Relaxed structures from a DFT study of atomic N adsorbed on hydroxylated wurtzite ZnO(0001), with 5.6 bridging OH per nm²

They can include metastable forms and reference structures, such as a clean host or a free molecule. Learned potentials proposed many of the starting structures, and made any amorphous part.

A slab (H12NO54Zn48, net moment 3 μB), relaxed in r2SCAN+rVV10 with the first 54 atoms held:
115
Lattice="11.174 0 0 -5.587 9.677 0 0 0 29" pbc="T T F"
H 0.863 1.576 5
H 6.45 1.576 5
H 0.863 4.802 5
H 6.45 4.801 5
H 0.863 8.027 5
H 6.45 8.027 5
O 0.86 1.577 5.964
O 6.447 1.577 5.964
O 3.672 3.197 5.997
O 9.259 3.197 5.997
O 0.86 4.803 5.964
O 6.447 4.803 5.964
O -1.915 6.423 5.997
O 3.672 6.423 5.997
O 0.86 8.028 5.964
O 6.447 8.029 5.964
O -1.915 9.648 5.997
O 3.672 9.649 5.997
Zn 4.475 1.585 6.592
Zn 10.062 1.585 6.592
Zn 1.898 3.19 6.626
Zn 7.486 3.19 6.626
Zn -1.112 4.81 6.592
Zn 4.475 4.81 6.592
Zn -3.688 6.416 6.626
Zn 1.899 6.416 6.626
Zn -1.112 8.036 6.592
Zn 4.475 8.036 6.592
Zn -3.688 9.642 6.626
Zn 1.898 9.642 6.626
O 4.606 1.587 8.586
O 10.193 1.587 8.586
O 1.752 3.179 8.559
O 7.339 3.179 8.559
O -0.981 4.812 8.586
O 4.606 4.812 8.586
O 1.752 6.405 8.559
O 7.339 6.405 8.559
O -0.981 8.038 8.586
O 4.606 8.038 8.586
O -3.836 9.63 8.559
O 1.752 9.63 8.559
Zn 3.638 3.2 9.166
Zn 9.225 3.2 9.166
Zn -1.949 6.425 9.166
Zn 3.638 6.425 9.166
Zn -1.949 9.651 9.166
Zn 3.638 9.651 9.166
Zn 0.864 1.565 9.272
Zn 6.451 1.565 9.272
Zn 0.864 4.791 9.272
Zn 6.451 4.79 9.272
Zn 0.864 8.016 9.272
Zn 6.451 8.016 9.272
O 3.595 3.167 11.144
O 9.211 3.236 11.149
O 3.611 6.396 11.128
O 3.577 9.645 11.141
O 0.855 1.582 11.22
O 6.46 4.816 11.229
O -1.983 6.395 11.163
O 6.446 8.005 11.219
O -2.007 9.632 11.178
O 6.486 1.608 11.256
O 0.887 4.785 11.266
O 0.893 8.053 11.256
Zn 4.576 1.579 11.684
Zn 10.123 1.59 11.685
Zn 4.56 4.783 11.7
Zn -1.021 8.002 11.671
Zn 4.542 8.026 11.683
Zn -1.009 4.814 11.801
Zn 1.794 3.149 11.93
Zn 7.407 3.242 11.911
Zn 1.809 6.415 11.864
Zn 7.364 6.417 11.933
Zn -3.885 9.632 11.869
Zn 1.791 9.676 11.939
O 10.073 1.571 13.612
O 4.515 4.723 13.64
O 4.481 8.01 13.614
O 4.582 1.481 13.669
O -1.003 8.022 13.66
O -0.939 4.858 13.8
O 7.457 3.322 13.924
O 1.845 6.45 13.896
O 7.364 6.452 13.93
O -3.903 9.623 13.892
O 1.817 3.063 13.965
Zn -2.026 9.592 13.959
O 7.341 0.049 14.054
Zn 3.751 6.37 14.33
Zn 3.708 9.629 14.339
Zn 6.38 1.752 14.42
Zn 3.732 3.108 14.378
Zn -1.824 3.207 14.404
Zn 0.942 4.779 14.359
Zn -1.938 6.433 14.389
Zn 0.813 8.041 14.351
Zn 0.621 1.534 14.583
Zn 6.277 4.843 14.562
Zn 6.225 8.01 14.574
O 5.353 3.058 15.698
O 5.299 6.352 15.704
O 5.261 9.553 15.727
O -0.558 2.838 15.961
N -1.178 6.987 16.238
O -0.005 7.447 16.271
O 1.044 4.745 16.41
H 0.349 4.009 16.485
H -0.898 2.22 16.614
H 5.275 2.972 16.653
H 0.65 5.57 16.729
H 5.169 6.296 16.655
H 5.168 9.437 16.677

A slab (H12NO54Zn48, net moment 3 μB), relaxed in r2SCAN+rVV10 with the first 54 atoms held:
115
Lattice="11.174 0 0 -5.587 9.677 0 0 0 29" pbc="T T F"
H 0.863 1.576 5
H 6.45 1.576 5
H 0.863 4.802 5
H 6.45 4.801 5
H 0.863 8.027 5
H 6.45 8.027 5
O 0.86 1.577 5.964
O 6.447 1.577 5.964
O 3.672 3.197 5.997
O 9.259 3.197 5.997
O 0.86 4.803 5.964
O 6.447 4.803 5.964
O -1.915 6.423 5.997
O 3.672 6.423 5.997
O 0.86 8.028 5.964
O 6.447 8.029 5.964
O -1.915 9.648 5.997
O 3.672 9.649 5.997
Zn 4.475 1.585 6.592
Zn 10.062 1.585 6.592
Zn 1.898 3.19 6.626
Zn 7.486 3.19 6.626
Zn -1.112 4.81 6.592
Zn 4.475 4.81 6.592
Zn -3.688 6.416 6.626
Zn 1.899 6.416 6.626
Zn -1.112 8.036 6.592
Zn 4.475 8.036 6.592
Zn -3.688 9.642 6.626
Zn 1.898 9.642 6.626
O 4.606 1.587 8.586
O 10.193 1.587 8.586
O 1.752 3.179 8.559
O 7.339 3.179 8.559
O -0.981 4.812 8.586
O 4.606 4.812 8.586
O 1.752 6.405 8.559
O 7.339 6.405 8.559
O -0.981 8.038 8.586
O 4.606 8.038 8.586
O -3.836 9.63 8.559
O 1.752 9.63 8.559
Zn 3.638 3.2 9.166
Zn 9.225 3.2 9.166
Zn -1.949 6.425 9.166
Zn 3.638 6.425 9.166
Zn -1.949 9.651 9.166
Zn 3.638 9.651 9.166
Zn 0.864 1.565 9.272
Zn 6.451 1.565 9.272
Zn 0.864 4.791 9.272
Zn 6.451 4.79 9.272
Zn 0.864 8.016 9.272
Zn 6.451 8.016 9.272
O 3.587 3.177 11.145
O 9.18 3.214 11.149
O -1.969 9.621 11.139
O 3.616 9.67 11.137
O 0.896 1.546 11.248
O 6.465 1.594 11.227
O 6.43 4.783 11.225
O -2.003 6.407 11.154
O 3.584 6.427 11.15
O 6.451 8.022 11.222
O 0.896 4.8 11.281
O 0.901 8.046 11.254
Zn 4.563 1.569 11.695
Zn 10.155 1.607 11.69
Zn -1.025 4.808 11.716
Zn 4.532 4.801 11.703
Zn -1.015 8.012 11.69
Zn 4.551 8.044 11.697
Zn 7.397 0.01 11.899
Zn 1.793 3.152 11.921
Zn 7.361 3.2 11.93
Zn 1.792 6.437 11.936
Zn 7.324 6.396 11.882
Zn -3.775 9.594 11.908
O 4.537 1.533 13.638
O 10.177 1.682 13.644
O 4.436 4.798 13.647
O 4.508 8.073 13.64
O -0.997 4.838 13.699
O -0.987 7.935 13.655
O 7.453 0.096 13.914
O 7.365 3.233 13.936
O 7.273 6.372 13.878
O -3.715 9.51 13.924
O 1.774 3.093 14.015
O 1.766 6.483 14.064
Zn -2.015 6.413 14.186
Zn 9.351 0.049 14.327
Zn 3.715 3.139 14.35
Zn 9.25 3.231 14.333
Zn 0.839 4.78 14.33
Zn -1.814 9.573 14.34
Zn 0.784 1.41 14.419
Zn 3.723 6.453 14.356
Zn 0.802 8.197 14.406
Zn 6.287 1.628 14.568
Zn 6.208 4.787 14.551
Zn 6.263 7.989 14.557
O 10.953 0.062 15.68
O 5.297 3.166 15.711
O 5.311 6.438 15.73
O -0.207 9.538 15.688
N -0.914 3.4 16.191
O -0.073 4.329 16.328
O -1.89 6.382 16.332
H -1.217 5.689 16.522
H 10.848 0.246 16.618
H -0.32 9.402 16.633
H 5.186 3.149 16.666
H -2.719 6.05 16.696
H 5.139 6.482 16.676

A slab (H12NO54Zn48, net moment 3 μB), relaxed in r2SCAN+rVV10 with the first 54 atoms held:
115
Lattice="11.174 0 0 -5.587 9.677 0 0 0 29" pbc="T T F"
H 0.863 1.576 5
H 6.45 1.576 5
H 0.863 4.802 5
H 6.45 4.801 5
H 0.863 8.027 5
H 6.45 8.027 5
O 0.86 1.577 5.964
O 6.447 1.577 5.964
O 3.672 3.197 5.997
O 9.259 3.197 5.997
O 0.86 4.803 5.964
O 6.447 4.803 5.964
O -1.915 6.423 5.997
O 3.672 6.423 5.997
O 0.86 8.028 5.964
O 6.447 8.029 5.964
O -1.915 9.648 5.997
O 3.672 9.649 5.997
Zn 4.475 1.585 6.592
Zn 10.062 1.585 6.592
Zn 1.898 3.19 6.626
Zn 7.486 3.19 6.626
Zn -1.112 4.81 6.592
Zn 4.475 4.81 6.592
Zn -3.688 6.416 6.626
Zn 1.899 6.416 6.626
Zn -1.112 8.036 6.592
Zn 4.475 8.036 6.592
Zn -3.688 9.642 6.626
Zn 1.898 9.642 6.626
O 4.606 1.587 8.586
O 10.193 1.587 8.586
O 1.752 3.179 8.559
O 7.339 3.179 8.559
O -0.981 4.812 8.586
O 4.606 4.812 8.586
O 1.752 6.405 8.559
O 7.339 6.405 8.559
O -0.981 8.038 8.586
O 4.606 8.038 8.586
O -3.836 9.63 8.559
O 1.752 9.63 8.559
Zn 3.638 3.2 9.166
Zn 9.225 3.2 9.166
Zn -1.949 6.425 9.166
Zn 3.638 6.425 9.166
Zn -1.949 9.651 9.166
Zn 3.638 9.651 9.166
Zn 0.864 1.565 9.272
Zn 6.451 1.565 9.272
Zn 0.864 4.791 9.272
Zn 6.451 4.79 9.272
Zn 0.864 8.016 9.272
Zn 6.451 8.016 9.272
O 3.62 6.389 11.141
O -1.968 6.453 11.143
O 3.593 9.627 11.142
O 0.837 1.558 11.22
O 3.588 3.184 11.152
O 9.166 3.207 11.155
O 0.856 4.803 11.22
O 0.894 7.999 11.248
O 6.465 8.034 11.225
O -1.991 9.667 11.158
O 6.487 1.574 11.27
O 6.488 4.814 11.261
Zn 4.573 1.59 11.714
Zn 10.113 1.58 11.699
Zn -1.042 4.821 11.703
Zn 4.575 4.784 11.704
Zn 4.562 8.017 11.693
Zn -1.014 8.06 11.706
Zn 1.737 3.174 11.862
Zn 1.813 6.372 11.903
Zn 7.399 6.454 11.906
Zn -3.825 9.648 11.909
Zn 1.796 9.609 11.917
Zn 7.373 3.2 11.954
O 10.021 1.578 13.645
O 4.544 7.976 13.634
O 4.598 1.623 13.697
O 4.601 4.699 13.675
O -1.084 4.858 13.652
O -0.983 8.156 13.676
O 1.676 3.151 13.842
O 1.751 0.003 13.919
O 1.878 6.287 13.919
O -3.713 6.537 13.922
O 1.801 9.541 13.974
O 7.352 3.232 14.078
Zn 3.635 0.029 14.246
Zn 3.566 3.181 14.197
Zn -1.859 3.231 14.349
Zn 3.778 6.346 14.342
Zn -1.815 6.516 14.348
Zn 3.725 9.587 14.343
Zn 6.416 1.526 14.427
Zn 6.398 4.953 14.416
Zn 0.813 7.877 14.424
Zn 0.619 1.562 14.526
Zn 0.682 4.774 14.537
Zn 6.285 8.065 14.575
O -0.212 3.215 15.74
O 5.386 6.31 15.692
O -0.205 6.536 15.686
O 5.295 9.612 15.707
N 5.607 0.775 16.239
O 4.388 0.458 16.282
O 3.265 2.966 16.315
H 2.299 2.941 16.386
H 3.582 2.059 16.517
H 5.284 6.2 16.642
H -0.293 6.682 16.633
H -0.424 3.254 16.678
H 5.174 9.604 16.661

A slab (H12NO54Zn48, net moment 1 μB), relaxed in r2SCAN+rVV10 with the first 54 atoms held:
115
Lattice="11.174 0 0 -5.587 9.677 0 0 0 29" pbc="T T F"
H 0.863 1.576 5
H 6.45 1.576 5
H 0.863 4.802 5
H 6.45 4.801 5
H 0.863 8.027 5
H 6.45 8.027 5
O 0.86 1.577 5.964
O 6.447 1.577 5.964
O 3.672 3.197 5.997
O 9.259 3.197 5.997
O 0.86 4.803 5.964
O 6.447 4.803 5.964
O -1.915 6.423 5.997
O 3.672 6.423 5.997
O 0.86 8.028 5.964
O 6.447 8.029 5.964
O -1.915 9.648 5.997
O 3.672 9.649 5.997
Zn 4.475 1.585 6.592
Zn 10.062 1.585 6.592
Zn 1.898 3.19 6.626
Zn 7.486 3.19 6.626
Zn -1.112 4.81 6.592
Zn 4.475 4.81 6.592
Zn -3.688 6.416 6.626
Zn 1.899 6.416 6.626
Zn -1.112 8.036 6.592
Zn 4.475 8.036 6.592
Zn -3.688 9.642 6.626
Zn 1.898 9.642 6.626
O 4.606 1.587 8.586
O 10.193 1.587 8.586
O 1.752 3.179 8.559
O 7.339 3.179 8.559
O -0.981 4.812 8.586
O 4.606 4.812 8.586
O 1.752 6.405 8.559
O 7.339 6.405 8.559
O -0.981 8.038 8.586
O 4.606 8.038 8.586
O -3.836 9.63 8.559
O 1.752 9.63 8.559
Zn 3.638 3.2 9.166
Zn 9.225 3.2 9.166
Zn -1.949 6.425 9.166
Zn 3.638 6.425 9.166
Zn -1.949 9.651 9.166
Zn 3.638 9.651 9.166
Zn 0.864 1.565 9.272
Zn 6.451 1.565 9.272
Zn 0.864 4.791 9.272
Zn 6.451 4.79 9.272
Zn 0.864 8.016 9.272
Zn 6.451 8.016 9.272
O 3.606 3.169 11.122
O 9.184 3.2 11.124
O -2.008 6.394 11.127
O 3.579 6.415 11.131
O -2.004 9.614 11.141
O 3.6 9.652 11.119
O 0.886 1.554 11.219
O 6.473 1.605 11.222
O 0.894 4.806 11.25
O 6.457 4.802 11.221
O 0.868 8.049 11.247
O 6.471 8.043 11.224
Zn 4.561 1.549 11.687
Zn 10.152 1.594 11.707
Zn -1.037 4.8 11.732
Zn 4.551 4.796 11.687
Zn -1.058 7.997 11.723
Zn 4.562 8.034 11.676
Zn 7.388 0.005 11.902
Zn 1.798 3.151 11.904
Zn 1.782 6.441 11.926
Zn 7.351 6.419 11.932
Zn 7.389 3.212 11.951
Zn -3.808 9.64 11.993
O 4.555 1.483 13.617
O 10.123 1.59 13.617
O 4.478 4.772 13.614
O 4.494 8.012 13.595
O -0.992 4.796 13.663
O -1.075 7.895 13.664
O 7.407 0.056 13.905
O 1.842 3.131 13.898
O 7.404 3.244 13.94
O 7.293 6.423 13.905
O 1.758 6.495 14.012
O -3.789 9.64 14
Zn 3.738 3.112 14.303
Zn 0.854 4.768 14.292
Zn 3.713 6.406 14.331
Zn 3.73 9.652 14.307
Zn -1.997 6.326 14.407
Zn 0.716 8.17 14.4
Zn -1.873 9.557 14.35
Zn 6.3 1.628 14.537
Zn 9.287 3.189 14.457
Zn 6.236 4.808 14.558
Zn 6.232 8.019 14.579
Zn 0.659 1.56 14.674
O 5.306 3.119 15.672
O 5.255 6.359 15.705
O -0.268 9.486 15.688
O 5.235 9.529 15.701
N -0.406 2.963 15.814
O 0.18 4.157 16.219
H -0.601 4.894 16.334
O -1.503 5.959 16.259
H 5.182 3.051 16.622
H -0.391 9.249 16.612
H 5.108 6.348 16.655
H 5.116 9.601 16.651
H -2.186 5.968 16.932

A slab (H12NO54Zn48, net moment 3 μB), relaxed in r2SCAN+rVV10 with the first 54 atoms held:
115
Lattice="11.174 0 0 -5.587 9.677 0 0 0 29" pbc="T T F"
H 0.863 1.576 5
H 6.45 1.576 5
H 0.863 4.802 5
H 6.45 4.801 5
H 0.863 8.027 5
H 6.45 8.027 5
O 0.86 1.577 5.964
O 6.447 1.577 5.964
O 3.672 3.197 5.997
O 9.259 3.197 5.997
O 0.86 4.803 5.964
O 6.447 4.803 5.964
O -1.915 6.423 5.997
O 3.672 6.423 5.997
O 0.86 8.028 5.964
O 6.447 8.029 5.964
O -1.915 9.648 5.997
O 3.672 9.649 5.997
Zn 4.475 1.585 6.592
Zn 10.062 1.585 6.592
Zn 1.898 3.19 6.626
Zn 7.486 3.19 6.626
Zn -1.112 4.81 6.592
Zn 4.475 4.81 6.592
Zn -3.688 6.416 6.626
Zn 1.899 6.416 6.626
Zn -1.112 8.036 6.592
Zn 4.475 8.036 6.592
Zn -3.688 9.642 6.626
Zn 1.898 9.642 6.626
O 4.606 1.587 8.586
O 10.193 1.587 8.586
O 1.752 3.179 8.559
O 7.339 3.179 8.559
O -0.981 4.812 8.586
O 4.606 4.812 8.586
O 1.752 6.405 8.559
O 7.339 6.405 8.559
O -0.981 8.038 8.586
O 4.606 8.038 8.586
O -3.836 9.63 8.559
O 1.752 9.63 8.559
Zn 3.638 3.2 9.166
Zn 9.225 3.2 9.166
Zn -1.949 6.425 9.166
Zn 3.638 6.425 9.166
Zn -1.949 9.651 9.166
Zn 3.638 9.651 9.166
Zn 0.864 1.565 9.272
Zn 6.451 1.565 9.272
Zn 0.864 4.791 9.272
Zn 6.451 4.79 9.272
Zn 0.864 8.016 9.272
Zn 6.451 8.016 9.272
O 3.616 3.16 11.135
O 9.203 3.222 11.14
O 3.592 6.403 11.146
O -1.995 9.622 11.147
O 3.585 9.662 11.145
O 0.871 1.563 11.22
O 6.484 1.603 11.247
O 0.902 4.77 11.25
O 6.453 4.8 11.219
O -1.986 6.453 11.194
O 6.417 8.035 11.215
O 0.894 8.027 11.287
Zn 4.568 1.551 11.702
Zn 10.147 1.593 11.697
Zn -1.005 4.817 11.684
Zn 4.551 4.783 11.699
Zn 4.523 8.036 11.708
Zn -1.007 8.07 11.76
Zn 7.381 -0.001 11.932
Zn 1.817 3.133 11.907
Zn 7.398 3.228 11.912
Zn 1.798 6.382 11.922
Zn 7.304 6.43 11.864
Zn -3.825 9.625 11.903
O 4.594 1.446 13.646
O 10.119 1.637 13.638
O 4.527 4.734 13.639
O -0.98 4.913 13.669
O 4.428 8.031 13.65
O -0.98 8.06 13.801
O 1.877 3.045 13.919
O 7.464 3.328 13.923
O 7.292 6.457 13.881
O -3.87 9.581 13.874
O 7.369 0.064 14.014
O 1.789 6.311 14.005
Zn -2.005 6.469 13.992
Zn 9.308 0.023 14.346
Zn 3.778 3.084 14.35
Zn 3.732 6.357 14.333
Zn 6.372 1.745 14.413
Zn -1.815 3.268 14.352
Zn 0.819 4.626 14.412
Zn 0.886 8.02 14.355
Zn -2.01 9.645 14.393
Zn 0.702 1.516 14.557
Zn 6.271 4.839 14.576
Zn 6.203 8.04 14.569
O 5.375 3.08 15.681
O -0.212 3.313 15.689
O 5.305 6.388 15.706
O 5.293 9.676 15.71
N 3.723 0.167 16.397
O 0.708 7.939 16.44
H 5.242 2.765 16.582
H -0.281 3.405 16.644
H 10.828 0.031 16.669
H 5.213 6.337 16.661
H 0.163 8.72 16.75
H 1.545 7.99 16.913
O 4.81 0.349 16.984

A slab (H12O54Zn48), relaxed in r2SCAN+rVV10 with the first 54 atoms held:
114
Lattice="11.174 0 0 -5.587 9.677 0 0 0 29" pbc="T T F"
H 0.863 1.576 5
H 6.45 1.576 5
H 0.863 4.802 5
H 6.45 4.801 5
H 0.863 8.027 5
H 6.45 8.027 5
O 0.86 1.577 5.964
O 6.447 1.577 5.964
O 3.672 3.197 5.997
O 9.259 3.197 5.997
O 0.86 4.803 5.964
O 6.447 4.803 5.964
O -1.915 6.423 5.997
O 3.672 6.423 5.997
O 0.86 8.028 5.964
O 6.447 8.029 5.964
O -1.915 9.648 5.997
O 3.672 9.649 5.997
Zn 4.475 1.585 6.592
Zn 10.062 1.585 6.592
Zn 1.898 3.19 6.626
Zn 7.486 3.19 6.626
Zn -1.112 4.81 6.592
Zn 4.475 4.81 6.592
Zn -3.688 6.416 6.626
Zn 1.899 6.416 6.626
Zn -1.112 8.036 6.592
Zn 4.475 8.036 6.592
Zn -3.688 9.642 6.626
Zn 1.898 9.642 6.626
O 4.606 1.587 8.586
O 10.193 1.587 8.586
O 1.752 3.179 8.559
O 7.339 3.179 8.559
O -0.981 4.812 8.586
O 4.606 4.812 8.586
O 1.752 6.405 8.559
O 7.339 6.405 8.559
O -0.981 8.038 8.586
O 4.606 8.038 8.586
O -3.836 9.63 8.559
O 1.752 9.63 8.559
Zn 3.638 3.2 9.166
Zn 9.225 3.2 9.166
Zn -1.949 6.425 9.166
Zn 3.638 6.425 9.166
Zn -1.949 9.651 9.166
Zn 3.638 9.651 9.166
Zn 0.864 1.565 9.272
Zn 6.451 1.565 9.272
Zn 0.864 4.791 9.272
Zn 6.451 4.79 9.272
Zn 0.864 8.016 9.272
Zn 6.451 8.016 9.272
O 3.615 3.193 11.119
O 9.225 3.236 11.134
O -1.97 6.415 11.136
O 3.599 6.393 11.113
O 3.571 0.007 11.159
O 0.836 1.561 11.199
O 0.898 4.776 11.214
O 6.483 4.822 11.214
O 0.894 8.043 11.228
O 6.422 7.98 11.225
O 3.571 9.617 11.153
O 6.478 1.589 11.26
Zn -1.023 8.04 11.64
Zn 4.569 1.627 11.749
Zn 10.11 1.576 11.693
Zn 4.571 4.806 11.73
Zn -0.981 4.834 11.783
Zn 4.518 7.989 11.772
Zn 1.801 3.148 11.899
Zn 7.412 3.236 11.896
Zn 1.801 6.393 11.904
Zn -3.898 9.615 11.857
Zn 7.398 6.413 11.963
Zn 1.775 9.644 11.979
O 10.031 1.559 13.618
O 4.623 4.755 13.638
O -1.035 8.162 13.575
O 4.549 1.601 13.733
O -0.878 4.903 13.733
O 4.423 7.924 13.705
O 1.824 2.974 13.831
Zn 3.529 0.028 13.934
O 7.505 3.298 13.881
O -3.683 6.447 13.939
O 1.774 6.403 13.853
O -3.933 9.568 13.864
O 7.298 0.002 14.072
Zn -1.768 3.27 14.317
Zn 3.685 9.6 14.347
Zn 6.39 1.753 14.426
Zn -1.78 6.514 14.395
Zn 0.73 7.944 14.427
Zn 0.625 1.525 14.534
Zn 3.699 3.265 14.534
Zn 3.665 6.245 14.517
Zn 0.966 4.644 14.56
Zn 6.362 4.848 14.556
Zn 6.222 7.959 14.578
O 5.54 3.082 15.738
O -0.24 3.172 15.704
O 2.718 4.73 15.743
O 5.47 6.384 15.737
O 5.263 9.64 15.706
O -0.485 7.116 15.847
H -0.136 6.486 16.483
H 5.551 3.015 16.697
H -0.354 3.091 16.654
H 2.782 4.688 16.7
H 5.451 6.375 16.697
H 5.151 9.671 16.659
